Relaxed structures from a DFT study of Cu at the coincidence interface of Ru(0001) with N-terminated WC-type TaN(0001)

They can include metastable forms and reference structures, such as a clean host or a free molecule. Learned potentials proposed many of the starting structures, and made any amorphous part.

A periodic cell (CuN52Ru95Ta39), relaxed in r2SCAN with the first 42 atoms held:
187
Lattice="10.8172 0 0 -5.4086 9.368 0 -5.4086 3.1227 22.3276" pbc="T T T"
Ta 5.382 3.135 19.034
Ta -2.513 3.827 19.01
Ta 0.411 4.533 19.034
Ta 3.305 5.283 19.022
Ta -4.585 6.02 19.01
Ta -1.65 6.718 19.01
Ta 1.244 7.453 19.029
Ta -6.669 8.159 19.029
Ta -3.723 8.896 19.034
Ta -0.824 9.621 19.022
Ta -8.732 10.321 19.029
Ta -5.82 11.028 19.022
Ta -2.916 11.767 19.061
N -2.916 5.522 20.111
N -0.888 3.342 20.158
N -5.817 4.856 20.158
N -0.02 6.228 20.165
N -4.975 7.676 20.165
N -2.042 8.367 20.158
N -9.161 12.029 20.165
N 2.049 4.13 20.273
N 2.893 6.957 20.268
N 0.831 9.142 20.268
N -7.063 9.834 20.268
N -4.194 10.517 20.273
N -1.194 11.285 20.273
Ru 2.553 5.537 21.945
Ru -0.228 10.146 21.945
Ru -5.663 10.25 21.945
Ru 3.923 3.107 22.012
Ru 1.165 3.283 22.012
Ru -6.988 7.843 22.005
Ru 1.131 7.888 22.005
Ru -8.298 10.202 22.005
Ru -3.017 10.175 22.012
Ru -4.207 3.129 22.051
Ru -1.509 3.239 22.06
Ru -5.596 5.445 22.06
Ru -2.916 5.522 22.095
Ru -0.198 5.599 22.051
Ru -4.342 7.836 22.051
Ru -1.642 7.881 22.06
Ru -2.909 5.522 1.739
Ru -0.213 0.828 1.789
Ru 2.492 0.837 1.809
Ru 5.215 0.835 1.789
Ru 7.921 0.831 1.755
Ru -1.553 3.179 1.756
Ru 1.148 3.184 1.801
Ru 3.854 3.172 1.801
Ru 6.577 3.167 1.763
Ru -0.209 5.545 1.762
Ru 2.497 5.531 1.791
Ru 5.205 5.516 1.755
Ru -4.28 7.847 1.759
Ru -1.56 7.865 1.754
Ru 1.145 7.877 1.754
Ru 3.84 7.853 1.753
Ru -0.188 2.39 3.921
Ru 2.508 2.391 3.932
Ru 5.208 2.395 3.922
Ru 7.926 2.39 3.888
Ru -1.545 4.738 3.872
Ru 1.154 4.736 3.908
Ru 3.854 4.731 3.905
Ru 6.562 4.733 3.872
Ru -2.905 7.085 3.883
Ru -0.199 7.089 3.888
Ru 2.499 7.081 3.906
Ru 5.201 7.073 3.887
Ru -4.252 9.419 3.911
Ru -1.553 9.431 3.91
Ru 1.16 9.428 3.909
Ru 3.862 9.413 3.909
Ru -1.537 3.175 6.048
Ru 6.579 3.172 6.047
Ru -2.894 5.519 6.026
Ru -0.192 5.523 6.043
Ru 5.221 5.515 6.041
Ru -4.252 7.848 6.045
Ru -1.539 7.859 6.05
Ru 1.166 7.863 6.048
Ru 3.864 7.856 6.048
Ru 1.158 3.182 6.069
Ru 3.87 3.174 6.072
Ru 2.511 5.523 6.062
Ru -5.604 10.195 6.066
Ru -2.896 10.196 6.095
Ru -0.179 10.197 6.063
Ru 2.519 10.196 6.053
Ru -1.538 4.738 8.141
Ru 6.581 4.733 8.139
Ru -0.172 2.377 8.198
Ru 2.529 2.382 8.194
Ru 5.229 2.381 8.199
Ru 7.936 2.385 8.155
Ru 1.177 4.745 8.202
Ru 3.866 4.74 8.183
Ru -2.889 7.08 8.15
Ru -0.169 7.078 8.157
Ru 2.52 7.077 8.203
Ru 5.216 7.075 8.166
Ru -4.247 9.42 8.188
Ru -1.54 9.434 8.203
Ru 1.178 9.414 8.201
Ru 3.876 9.413 8.201
Ru 6.669 3.128 10.213
Ru -1.456 3.237 10.222
Ru 5.235 5.411 10.216
Ru -2.897 5.518 10.188
Ru -0.196 5.603 10.214
Ru -4.322 7.785 10.241
Ru -1.613 7.868 10.237
Ru 3.934 3.095 10.269
Ru 1.217 3.24 10.262
Ru 2.557 5.474 10.34
Ru 3.887 7.802 10.29
Ru 1.116 7.882 10.287
Cu -2.963 10.179 10.298
Ru -0.163 10.188 10.329
Ru 2.589 10.229 10.277
Ru -5.585 10.273 10.36
N 4.158 1.932 12.01
N 2.031 4.113 12.017
N 2.887 6.951 11.974
N 0.793 9.133 11.993
N -7.088 9.854 12.001
N -4.212 10.555 12.004
N 7.007 2.681 12.124
N -0.901 3.36 12.132
N 4.994 4.853 12.123
N -0.026 6.198 12.114
N -4.975 7.697 12.112
N -2.087 8.385 12.098
N -2.928 5.534 12.162
Ta 2.472 2.408 13.213
Ta 3.294 5.29 13.25
Ta 1.232 7.453 13.238
Ta -6.689 8.166 13.24
Ta -3.758 8.907 13.25
Ta -0.846 9.62 13.239
Ta 2.059 10.32 13.236
Ta -5.84 11.034 13.248
Ta 5.358 3.133 13.264
Ta -2.533 3.835 13.26
Ta 0.398 4.545 13.269
Ta -4.6 6.025 13.268
Ta -1.663 6.729 13.26
N -3.769 2.639 14.741
N -0.85 3.346 14.747
N 2.059 4.077 14.727
N 4.96 4.814 14.745
N -0.008 6.246 14.739
N 2.89 6.967 14.711
N -5.012 7.694 14.738
N -2.083 8.42 14.736
N 0.821 9.133 14.711
N -7.09 9.839 14.715
N -4.171 10.57 14.723
N -1.273 11.297 14.724
N -2.925 5.526 14.755
Ta 2.482 2.402 16.14
Ta 5.387 3.124 16.142
Ta -2.511 3.838 16.138
Ta 0.403 4.557 16.143
Ta 3.309 5.284 16.138
Ta -4.593 6.009 16.139
Ta -1.672 6.729 16.137
Ta 1.235 7.447 16.135
Ta -6.671 8.167 16.136
Ta -3.753 8.891 16.138
Ta -0.843 9.614 16.134
Ta 2.067 10.328 16.135
Ta -5.835 11.043 16.138
N -3.758 2.636 17.539
N -0.839 3.342 17.536
N 4.965 4.81 17.536
N -2.922 5.524 17.521
N -0.004 6.245 17.538
N -5.004 7.691 17.538
N -2.075 8.419 17.534
N 2.065 4.071 17.56
N 2.893 6.965 17.555
N 0.828 9.135 17.554
N -7.079 9.838 17.556
N -4.158 10.566 17.559
N -1.264 11.297 17.558

A periodic cell (CuN52Ru95Ta39), relaxed in r2SCAN with the first 42 atoms held:
187
Lattice="10.8172 0 0 -5.4086 9.368 0 -5.4086 3.1227 22.3276" pbc="T T T"
Ta 5.382 3.135 19.034
Ta -2.513 3.827 19.01
Ta 0.411 4.533 19.034
Ta 3.305 5.283 19.022
Ta -4.585 6.02 19.01
Ta -1.65 6.718 19.01
Ta 1.244 7.453 19.029
Ta -6.669 8.159 19.029
Ta -3.723 8.896 19.034
Ta -0.824 9.621 19.022
Ta -8.732 10.321 19.029
Ta -5.82 11.028 19.022
Ta -2.916 11.767 19.061
N -2.916 5.522 20.111
N -0.888 3.342 20.158
N -5.817 4.856 20.158
N -0.02 6.228 20.165
N -4.975 7.676 20.165
N -2.042 8.367 20.158
N -9.161 12.029 20.165
N 2.049 4.13 20.273
N 2.893 6.957 20.268
N 0.831 9.142 20.268
N -7.063 9.834 20.268
N -4.194 10.517 20.273
N -1.194 11.285 20.273
Ru 2.553 5.537 21.945
Ru -0.228 10.146 21.945
Ru -5.663 10.25 21.945
Ru 3.923 3.107 22.012
Ru 1.165 3.283 22.012
Ru -6.988 7.843 22.005
Ru 1.131 7.888 22.005
Ru -8.298 10.202 22.005
Ru -3.017 10.175 22.012
Ru -4.207 3.129 22.051
Ru -1.509 3.239 22.06
Ru -5.596 5.445 22.06
Ru -2.916 5.522 22.095
Ru -0.198 5.599 22.051
Ru -4.342 7.836 22.051
Ru -1.642 7.881 22.06
Ru -2.92 5.524 1.736
Ru -0.226 0.833 1.79
Ru 2.482 0.841 1.803
Ru 5.204 0.837 1.788
Ru 7.909 0.835 1.765
Ru -1.564 3.183 1.753
Ru 1.139 3.188 1.803
Ru 3.845 3.176 1.803
Ru 6.568 3.171 1.761
Ru -0.218 5.549 1.762
Ru 2.486 5.537 1.793
Ru 5.191 5.52 1.755
Ru -4.293 7.851 1.759
Ru -1.571 7.868 1.753
Ru 1.135 7.882 1.752
Ru 3.828 7.857 1.751
Ru -0.215 2.402 3.914
Ru 2.482 2.405 3.933
Ru 5.188 2.404 3.919
Ru 7.901 2.399 3.89
Ru -1.569 4.747 3.871
Ru 1.13 4.745 3.91
Ru 3.828 4.739 3.91
Ru 6.537 4.74 3.869
Ru -2.93 7.091 3.867
Ru -0.221 7.097 3.887
Ru 2.474 7.092 3.923
Ru 5.178 7.081 3.884
Ru -4.278 9.431 3.906
Ru -1.575 9.438 3.906
Ru 1.134 9.436 3.912
Ru 3.838 9.423 3.913
Ru -1.581 3.19 6.043
Ru 6.538 3.188 6.047
Ru -2.932 5.532 6.021
Ru -0.229 5.539 6.044
Ru 5.181 5.53 6.043
Ru -4.293 7.865 6.041
Ru -1.585 7.872 6.04
Ru 3.825 7.87 6.048
Ru 1.118 3.194 6.075
Ru 3.836 3.184 6.075
Ru 2.475 5.542 6.072
Ru 1.124 7.878 6.058
Ru -5.641 10.21 6.061
Ru -2.938 10.209 6.067
Ru -0.226 10.213 6.058
Ru 2.478 10.212 6.063
Ru -1.588 4.758 8.14
Ru 6.53 4.754 8.139
Ru -2.944 7.091 8.137
Ru -0.245 2.399 8.198
Ru 2.466 2.407 8.197
Ru 5.193 2.389 8.211
Ru 7.875 2.395 8.168
Ru 1.127 4.765 8.191
Ru 3.818 4.752 8.19
Ru -0.23 7.099 8.16
Ru 2.469 7.108 8.217
Ru 5.163 7.092 8.164
Ru -4.304 9.436 8.192
Ru -1.582 9.439 8.185
Ru 1.135 9.435 8.189
Ru 3.813 9.443 8.181
Ru 3.843 3.119 10.227
Ru -1.499 3.291 10.246
Ru 1.159 3.264 10.232
Ru 5.192 5.433 10.216
Ru -2.933 5.534 10.186
Ru -0.236 5.619 10.21
Ru -4.359 7.828 10.22
Ru -1.679 7.907 10.216
Ru -3.043 10.221 10.238
Ru 6.575 3.155 10.258
Ru 2.509 5.5 10.338
Ru 3.837 7.819 10.31
Ru 1.056 7.887 10.301
Cu 2.521 10.205 10.325
Ru -5.628 10.263 10.335
Ru -0.339 10.203 10.371
N 4.213 1.907 12.022
N 2.068 4.099 12.019
N 2.928 6.943 11.988
N 0.829 9.125 11.972
N -7.028 9.825 11.975
N -4.14 10.525 12.03
N 7.071 2.624 12.092
N -0.854 3.352 12.122
N 5.023 4.847 12.125
N 0 6.184 12.113
N -4.927 7.687 12.119
N -2.033 8.353 12.131
N -2.9 5.519 12.16
Ta 2.512 2.396 13.226
Ta 3.325 5.276 13.25
Ta 1.261 7.442 13.235
Ta -6.648 8.16 13.235
Ta 2.098 10.302 13.231
Ta -5.809 11.02 13.247
Ta 5.407 3.124 13.254
Ta -2.503 3.815 13.253
Ta 0.434 4.531 13.268
Ta -4.566 6.01 13.269
Ta -1.633 6.709 13.267
Ta -3.712 8.893 13.264
Ta -0.806 9.606 13.254
N -3.74 2.629 14.733
N -0.824 3.334 14.742
N 2.086 4.067 14.729
N 4.987 4.803 14.745
N 0.016 6.233 14.74
N 2.913 6.958 14.712
N -4.987 7.687 14.743
N -2.057 8.407 14.749
N 0.846 9.121 14.712
N -7.062 9.831 14.708
N -4.143 10.562 14.729
N -1.242 11.292 14.725
N -2.905 5.514 14.756
Ta 2.502 2.395 16.143
Ta 5.408 3.118 16.14
Ta -2.493 3.83 16.136
Ta 0.422 4.549 16.143
Ta 3.327 5.277 16.138
Ta -4.576 6.001 16.14
Ta -1.654 6.719 16.14
Ta 1.254 7.439 16.135
Ta -6.653 8.159 16.135
Ta -3.734 8.885 16.144
Ta -0.823 9.607 16.139
Ta 2.085 10.32 16.13
Ta -5.817 11.036 16.137
N -3.745 2.631 17.537
N -0.828 3.338 17.536
N 4.976 4.804 17.535
N -2.91 5.518 17.521
N 0.008 6.24 17.539
N -4.995 7.686 17.539
N -2.063 8.413 17.537
N 2.076 4.068 17.56
N 2.904 6.961 17.556
N 0.841 9.13 17.555
N -7.068 9.834 17.554
N -4.148 10.563 17.561
N -1.251 11.295 17.56

A periodic cell (CuN52Ru95Ta39), relaxed in r2SCAN with the first 42 atoms held:
187
Lattice="10.8172 0 0 -5.4086 9.368 0 -5.4086 3.1227 22.3276" pbc="T T T"
Ta 5.382 3.135 19.034
Ta -2.513 3.827 19.01
Ta 0.411 4.533 19.034
Ta 3.305 5.283 19.022
Ta -4.585 6.02 19.01
Ta -1.65 6.718 19.01
Ta 1.244 7.453 19.029
Ta -6.669 8.159 19.029
Ta -3.723 8.896 19.034
Ta -0.824 9.621 19.022
Ta -8.732 10.321 19.029
Ta -5.82 11.028 19.022
Ta -2.916 11.767 19.061
N -2.916 5.522 20.111
N -0.888 3.342 20.158
N -5.817 4.856 20.158
N -0.02 6.228 20.165
N -4.975 7.676 20.165
N -2.042 8.367 20.158
N -9.161 12.029 20.165
N 2.049 4.13 20.273
N 2.893 6.957 20.268
N 0.831 9.142 20.268
N -7.063 9.834 20.268
N -4.194 10.517 20.273
N -1.194 11.285 20.273
Ru 2.553 5.537 21.945
Ru -0.228 10.146 21.945
Ru -5.663 10.25 21.945
Ru 3.923 3.107 22.012
Ru 1.165 3.283 22.012
Ru -6.988 7.843 22.005
Ru 1.131 7.888 22.005
Ru -8.298 10.202 22.005
Ru -3.017 10.175 22.012
Ru -4.207 3.129 22.051
Ru -1.509 3.239 22.06
Ru -5.596 5.445 22.06
Ru -2.916 5.522 22.095
Ru -0.198 5.599 22.051
Ru -4.342 7.836 22.051
Ru -1.642 7.881 22.06
Ru -2.916 5.523 1.737
Ru -0.22 0.833 1.798
Ru 2.486 0.839 1.802
Ru 5.209 0.837 1.792
Ru 7.915 0.834 1.754
Ru -1.56 3.182 1.753
Ru 1.144 3.187 1.8
Ru 3.849 3.174 1.803
Ru 6.574 3.169 1.763
Ru -0.214 5.548 1.76
Ru 2.491 5.535 1.791
Ru 5.198 5.52 1.756
Ru -4.288 7.85 1.758
Ru -1.566 7.867 1.753
Ru 1.139 7.879 1.753
Ru 3.834 7.855 1.751
Ru -0.202 2.399 3.906
Ru 2.493 2.4 3.939
Ru 5.197 2.401 3.91
Ru 7.915 2.394 3.9
Ru -1.56 4.745 3.868
Ru 1.142 4.743 3.907
Ru 3.839 4.736 3.908
Ru 6.551 4.738 3.871
Ru -2.919 7.088 3.869
Ru -0.209 7.097 3.883
Ru 2.486 7.087 3.909
Ru 5.19 7.08 3.894
Ru -4.268 9.427 3.909
Ru -1.564 9.437 3.904
Ru 1.147 9.434 3.908
Ru 3.851 9.418 3.913
Ru -1.561 3.186 6.04
Ru 6.56 3.18 6.049
Ru -2.917 5.526 6.021
Ru -0.214 5.536 6.043
Ru 5.199 5.526 6.045
Ru -4.272 7.864 6.046
Ru -1.566 7.868 6.037
Ru 1.143 3.191 6.064
Ru 3.847 3.179 6.074
Ru 2.491 5.536 6.061
Ru 1.143 7.874 6.05
Ru 3.839 7.866 6.05
Ru -5.622 10.206 6.076
Ru -2.916 10.208 6.07
Ru -0.202 10.209 6.064
Ru 2.493 10.205 6.052
Ru 6.551 4.742 8.142
Ru -1.567 4.753 8.138
Ru -2.917 7.085 8.135
Ru -0.211 2.402 8.17
Ru 2.474 2.397 8.225
Ru 5.201 2.393 8.194
Ru 7.912 2.385 8.178
Ru 3.838 4.749 8.18
Ru 1.141 4.76 8.193
Ru -0.207 7.101 8.159
Ru 2.488 7.097 8.203
Ru 5.187 7.09 8.164
Ru -4.286 9.438 8.189
Ru -1.556 9.435 8.181
Ru 1.142 9.437 8.206
Ru 3.859 9.43 8.199
Ru 3.88 3.123 10.227
Ru 6.624 3.145 10.227
Ru -1.491 3.252 10.225
Ru 5.202 5.428 10.223
Ru -2.918 5.528 10.178
Ru -0.222 5.627 10.216
Ru -4.337 7.805 10.222
Ru -1.661 7.909 10.214
Ru 1.199 3.316 10.281
Ru 2.514 5.515 10.287
Ru 3.847 7.789 10.302
Ru 1.086 7.893 10.291
Cu -5.641 10.231 10.341
Ru -3.014 10.228 10.3
Ru -0.295 10.213 10.337
Ru 2.541 10.249 10.326
N 4.201 1.911 12.018
N 2.054 4.084 12.039
N 2.913 6.946 11.996
N 0.821 9.119 11.985
N -7.101 9.833 12.002
N -4.165 10.555 12.012
N 7.038 2.656 12.111
N -0.866 3.33 12.108
N 5.002 4.85 12.124
N -0.017 6.183 12.119
N -4.966 7.711 12.105
N -2.045 8.363 12.12
N -2.914 5.515 12.157
Ta 2.499 2.389 13.231
Ta 1.248 7.44 13.237
Ta -6.675 8.164 13.238
Ta -3.727 8.901 13.246
Ta 2.075 10.315 13.243
Ta -5.832 11.021 13.242
Ta 5.385 3.128 13.26
Ta -2.51 3.821 13.261
Ta 0.416 4.528 13.264
Ta 3.31 5.282 13.255
Ta -4.582 6.022 13.258
Ta -1.651 6.711 13.265
Ta -0.82 9.607 13.254
N -3.753 2.635 14.739
N -0.836 3.339 14.742
N 2.074 4.067 14.732
N 4.975 4.809 14.743
N 0.003 6.235 14.742
N 2.902 6.961 14.715
N -4.996 7.689 14.737
N -2.067 8.409 14.744
N 0.833 9.121 14.715
N -7.076 9.835 14.716
N -4.154 10.561 14.724
N -1.253 11.29 14.73
N -2.917 5.519 14.753
Ta 2.493 2.395 16.144
Ta 5.4 3.121 16.142
Ta -2.501 3.833 16.137
Ta 0.413 4.55 16.143
Ta 3.319 5.279 16.139
Ta -4.584 6.005 16.137
Ta -1.663 6.721 16.139
Ta 1.245 7.441 16.136
Ta -6.662 8.161 16.135
Ta -3.742 8.886 16.139
Ta -0.832 9.608 16.139
Ta 2.078 10.322 16.137
Ta -5.825 11.038 16.134
N -3.751 2.633 17.539
N -0.832 3.338 17.535
N 4.971 4.807 17.535
N -2.916 5.52 17.521
N 0.002 6.24 17.539
N -4.999 7.687 17.537
N -2.07 8.415 17.535
N 2.071 4.069 17.561
N 2.899 6.962 17.556
N 0.835 9.131 17.556
N -7.072 9.835 17.555
N -4.153 10.563 17.559
N -1.257 11.295 17.56

A periodic cell (CuN52Ru95Ta39), relaxed in r2SCAN with the first 42 atoms held:
187
Lattice="10.8172 0 0 -5.4086 9.368 0 -5.4086 3.1227 22.3276" pbc="T T T"
Ta 5.382 3.135 19.034
Ta -2.513 3.827 19.01
Ta 0.411 4.533 19.034
Ta 3.305 5.283 19.022
Ta -4.585 6.02 19.01
Ta -1.65 6.718 19.01
Ta 1.244 7.453 19.029
Ta -6.669 8.159 19.029
Ta -3.723 8.896 19.034
Ta -0.824 9.621 19.022
Ta -8.732 10.321 19.029
Ta -5.82 11.028 19.022
Ta -2.916 11.767 19.061
N -2.916 5.522 20.111
N -0.888 3.342 20.158
N -5.817 4.856 20.158
N -0.02 6.228 20.165
N -4.975 7.676 20.165
N -2.042 8.367 20.158
N -9.161 12.029 20.165
N 2.049 4.13 20.273
N 2.893 6.957 20.268
N 0.831 9.142 20.268
N -7.063 9.834 20.268
N -4.194 10.517 20.273
N -1.194 11.285 20.273
Ru 2.553 5.537 21.945
Ru -0.228 10.146 21.945
Ru -5.663 10.25 21.945
Ru 3.923 3.107 22.012
Ru 1.165 3.283 22.012
Ru -6.988 7.843 22.005
Ru 1.131 7.888 22.005
Ru -8.298 10.202 22.005
Ru -3.017 10.175 22.012
Ru -4.207 3.129 22.051
Ru -1.509 3.239 22.06
Ru -5.596 5.445 22.06
Ru -2.916 5.522 22.095
Ru -0.198 5.599 22.051
Ru -4.342 7.836 22.051
Ru -1.642 7.881 22.06
Ru -2.922 5.526 1.736
Ru -0.227 0.836 1.79
Ru 2.479 0.842 1.802
Ru 5.202 0.839 1.789
Ru 7.906 0.838 1.754
Ru -1.568 3.189 1.754
Ru 1.137 3.192 1.803
Ru 3.841 3.18 1.8
Ru 6.562 3.175 1.771
Ru 2.485 5.539 1.793
Ru 5.189 5.523 1.754
Ru -0.223 5.552 1.762
Ru -4.296 7.853 1.76
Ru -1.574 7.871 1.755
Ru 1.133 7.886 1.756
Ru 3.825 7.861 1.756
Ru -0.22 2.408 3.905
Ru 2.476 2.412 3.932
Ru 5.18 2.414 3.912
Ru 7.895 2.407 3.892
Ru 3.824 4.744 3.921
Ru 6.532 4.746 3.876
Ru -1.577 4.752 3.881
Ru 1.125 4.752 3.909
Ru -2.935 7.096 3.871
Ru -0.227 7.106 3.89
Ru 2.469 7.098 3.916
Ru 5.17 7.088 3.887
Ru -4.285 9.436 3.905
Ru -1.581 9.444 3.905
Ru 1.129 9.446 3.927
Ru 3.831 9.429 3.908
Ru -1.589 3.201 6.042
Ru -2.942 5.541 6.026
Ru -0.243 5.548 6.045
Ru 5.171 5.544 6.045
Ru -4.303 7.876 6.041
Ru -1.593 7.882 6.039
Ru -0.25 0.853 6.058
Ru 2.457 0.851 6.068
Ru 5.175 0.856 6.064
Ru 7.877 0.857 6.056
Ru 1.109 3.207 6.068
Ru 3.823 3.197 6.071
Ru 6.527 3.198 6.071
Ru 2.469 5.549 6.071
Ru 1.115 7.893 6.061
Ru 3.809 7.89 6.056
Ru -1.6 4.765 8.148
Ru -2.954 7.106 8.132
Ru -0.252 2.413 8.187
Ru 2.449 2.417 8.196
Ru 5.173 2.412 8.197
Ru 7.859 2.415 8.17
Ru 1.113 4.783 8.185
Ru 3.811 4.763 8.204
Ru 6.515 4.753 8.162
Ru -0.242 7.113 8.156
Ru 2.459 7.106 8.201
Ru 5.149 7.118 8.157
Ru -4.324 9.444 8.188
Ru -1.596 9.452 8.177
Ru 1.113 9.47 8.221
Ru 3.785 9.457 8.227
Ru 3.791 3.128 10.248
Ru -1.486 3.269 10.249
Ru 1.132 3.282 10.207
Ru 5.179 5.476 10.245
Ru -2.928 5.568 10.19
Ru -0.243 5.638 10.217
Ru -4.372 7.832 10.214
Ru -1.688 7.927 10.204
Ru -3.059 10.226 10.234
Cu 6.584 3.209 10.289
Ru 2.498 5.495 10.347
Ru 3.807 7.833 10.285
Ru 1.048 7.917 10.272
Ru -5.653 10.264 10.326
Ru -0.343 10.188 10.351
Ru 2.431 10.3 10.389
N 4.237 1.908 12
N 2.074 4.096 12.014
N 2.924 6.933 11.991
N 0.851 9.12 11.974
N -7.033 9.834 11.983
N -4.135 10.523 12.031
N 7.103 2.584 12.051
N -0.853 3.338 12.126
N 5.028 4.812 12.11
N 0.002 6.168 12.122
N -4.922 7.687 12.12
N -2.026 8.343 12.131
N -2.894 5.492 12.153
Ta 2.531 2.389 13.219
Ta 5.43 3.103 13.245
Ta 1.268 7.431 13.234
Ta -6.645 8.148 13.236
Ta -0.802 9.602 13.248
Ta 2.107 10.296 13.248
Ta -2.495 3.795 13.253
Ta 0.441 4.519 13.271
Ta 3.336 5.269 13.251
Ta -4.566 5.999 13.252
Ta -1.631 6.697 13.262
Ta -3.706 8.886 13.264
Ta -5.794 11.017 13.252
N -3.733 2.619 14.729
N -0.817 3.328 14.744
N 2.095 4.061 14.727
N 4.994 4.798 14.739
N 0.019 6.228 14.74
N 2.919 6.953 14.712
N -4.983 7.68 14.739
N -2.053 8.401 14.746
N 0.85 9.116 14.712
N -7.055 9.826 14.715
N -4.133 10.555 14.729
N -1.233 11.284 14.72
N -2.902 5.508 14.751
Ta 2.508 2.39 16.141
Ta 5.413 3.114 16.135
Ta -2.488 3.826 16.135
Ta 0.427 4.545 16.144
Ta 3.333 5.272 16.137
Ta -4.572 5.997 16.135
Ta -1.651 6.715 16.138
Ta 1.257 7.435 16.134
Ta -6.649 8.155 16.135
Ta -3.729 8.88 16.143
Ta -0.82 9.602 16.137
Ta 2.09 10.315 16.138
Ta -5.811 11.032 16.139
N -3.743 2.63 17.537
N -0.825 3.335 17.536
N 4.98 4.801 17.534
N -2.908 5.515 17.52
N 0.01 6.237 17.539
N -4.991 7.682 17.538
N -2.061 8.41 17.536
N 2.079 4.065 17.56
N 2.906 6.958 17.555
N 0.842 9.127 17.556
N -7.064 9.831 17.556
N -4.144 10.561 17.56
N -1.247 11.292 17.558
